Relaxed surfaces of Nb12O29 (C2/m)

Miller indices refer to the conventional cell with roughly a = 20.8 Å, b = 3.8 Å, c = 15.7 Å, beta = 113.1°. A slab's termination, or an adsorbate's site, needn't be the most stable one. Unless it was free, the lattice is the bulk crystal's, which may come from another functional.

A (001) slab with F added as an adsorbate (FNb24O58, net moment 1.7 μB), relaxed in RPBE with the first 44 atoms held:
83
Lattice="7.6886 0 0 -1.9222 10.5773 0 0 0 27.8963" pbc="T T F"
O 0 10.571 6.212
O 3.844 10.571 6.212
O 0 2.079 6.359
O 3.844 2.079 6.359
O 1.922 4.415 6.369
O 5.766 4.415 6.369
O 0 6.15 6.369
O 3.844 6.15 6.369
O 1.922 8.486 6.357
O 5.766 8.486 6.357
Nb 1.922 10.572 6.727
Nb 5.766 10.572 6.727
Nb 0 3.867 6.81
Nb 3.844 3.867 6.81
Nb 1.922 6.698 6.81
Nb 5.766 6.698 6.81
O 1.922 10.573 8.482
O 5.766 10.573 8.482
O 0 3.885 8.58
O 3.844 3.885 8.58
O 1.922 6.683 8.58
O 5.766 6.683 8.58
O 0 10.576 10.517
O 3.844 10.576 10.517
O 1.922 4.392 10.63
O 5.766 4.392 10.63
O 0 6.181 10.63
O 3.844 6.181 10.63
O 0 2.036 10.707
O 3.844 2.036 10.707
O 1.922 8.537 10.706
O 5.766 8.537 10.706
Nb 0 3.858 10.788
Nb 3.844 3.858 10.788
Nb 1.922 6.716 10.789
Nb 5.766 6.716 10.789
Nb -1.922 10.576 10.785
Nb 1.922 10.576 10.785
O 0 0 12.698
O 3.844 0 12.698
O 0 3.968 12.698
O 3.844 3.968 12.698
O 1.922 6.61 12.698
O 5.766 6.61 12.698
Nb 0.081 -0.001 14.61
Nb 3.925 0.013 14.616
Nb -0.017 3.854 14.608
Nb 3.827 3.86 14.607
Nb 5.749 6.722 14.61
O -0.022 2.029 14.672
O 3.825 2.033 14.654
O 5.753 4.394 14.732
Nb 1.904 6.722 14.731
O 1.901 8.543 14.736
O 5.743 8.544 14.671
O 1.908 4.375 14.758
O -0.018 6.176 14.751
O 3.835 6.172 14.75
O -0.01 10.566 14.864
O 3.835 10.567 14.863
O 5.751 6.721 16.743
O 3.835 0.15 16.842
O 3.871 3.85 16.765
O -0.06 3.858 16.762
O 1.909 6.617 16.81
O 7.678 0.011 16.869
Nb -0.018 3.872 18.535
Nb 3.821 3.899 18.538
Nb 5.75 6.723 18.519
Nb 7.678 0.012 18.629
Nb 3.836 0.082 18.603
Nb 1.896 6.784 18.703
O 1.89 8.617 18.81
O 1.898 4.337 18.882
O -0.058 6.14 18.853
O 3.866 6.134 18.851
O -0.046 2.079 18.996
O 3.847 2.116 19.047
O 5.752 4.432 18.979
O 5.748 8.52 18.985
O 5.743 0.027 19.115
O 1.9 0.05 19.114
F 1.912 6.548 20.645
